Relaxed surfaces of As5Si3Hf4 (P-42m)

Miller indices refer to the conventional cell with roughly a = 5.1 Å, c = 8.2 Å. A slab's termination, or an adsorbate's site, needn't be the most stable one. Unless it was free, the lattice is the bulk crystal's, which may come from another functional.

A (001) slab (5 As, 4 Hf and 3 Si atoms), relaxed in r2SCAN:
12
Lattice="5.1033 0 0 0 5.1033 0 0 0 21.3425" pbc="T T F"
As 1.281 1.281 7.604
As 3.822 3.822 7.604
Hf 3.821 1.283 8.517
Hf 1.283 3.821 8.517
As 0 0 10.671
Si 2.552 0 10.671
Si 0 2.552 10.671
Si 2.552 2.552 10.671
Hf 1.283 1.283 12.826
Hf 3.821 3.821 12.826
As 3.822 1.281 13.738
As 1.281 3.822 13.738

A (001) slab with H added as an adsorbate (5 As, 1 H, 4 Hf and 3 Si atoms), relaxed in r2SCAN with the first 8 atoms held:
13
Lattice="5.1033 0 0 0 5.1033 0 0 0 21.3425" pbc="T T F"
As 1.281 1.281 6.354
As 3.822 3.822 6.354
Hf 3.821 1.283 7.267
Hf 1.283 3.821 7.267
As 0 0 9.421
Si 2.552 0 9.421
Si 0 2.552 9.421
Si 2.552 2.552 9.421
Hf 1.293 1.289 11.59
Hf 3.814 3.81 11.59
As 3.829 1.274 12.568
As 1.268 3.835 12.569
H 1.253 3.851 14.077

A (001) slab with OH added as an adsorbate (5 As, 1 H, 4 Hf, 1 O and 3 Si atoms), relaxed in r2SCAN with the first 8 atoms held:
14
Lattice="5.1033 0 0 0 5.1033 0 0 0 21.3425" pbc="T T F"
As 1.281 1.281 6.354
As 3.822 3.822 6.354
Hf 3.821 1.283 7.267
Hf 1.283 3.821 7.267
As 0 0 9.421
Si 2.552 0 9.421
Si 0 2.552 9.421
Si 2.552 2.552 9.421
Hf 1.298 1.283 11.585
Hf 3.82 3.806 11.585
As 1.275 3.827 12.507
As 3.83 1.275 12.587
O 1.184 3.918 14.32
H 1.804 3.281 14.696

A (001) slab with OH added as an adsorbate (5 As, 1 H, 4 Hf, 1 O and 3 Si atoms), relaxed in r2SCAN with the first 8 atoms held:
14
Lattice="5.1033 0 0 0 5.1033 0 0 0 21.3425" pbc="T T F"
As 1.281 1.281 6.354
As 3.822 3.822 6.354
Hf 3.821 1.283 7.267
Hf 1.283 3.821 7.267
As 0 0 9.421
Si 2.552 0 9.421
Si 0 2.552 9.421
Si 2.552 2.552 9.421
Hf 1.306 1.205 11.64
Hf 3.818 3.794 11.562
As 1.274 3.821 12.442
As 3.842 1.235 12.562
O 1.337 5.101 13.845
H 0.441 0.081 14.214

A (001) slab with OH added as an adsorbate (5 As, 1 H, 4 Hf, 1 O and 3 Si atoms), relaxed in r2SCAN with the first 8 atoms held:
14
Lattice="5.1033 0 0 0 5.1033 0 0 0 21.3425" pbc="T T F"
As 1.281 1.281 6.354
As 3.822 3.822 6.354
Hf 3.821 1.283 7.267
Hf 1.283 3.821 7.267
As 0 0 9.421
Si 2.552 0 9.421
Si 0 2.552 9.421
Si 2.552 2.552 9.421
Hf 1.316 1.186 11.614
Hf 3.919 3.788 11.613
O 0.733 4.37 12.231
As 3.842 1.261 12.59
H 1.416 3.691 12.555
As 2.466 2.64 13.852
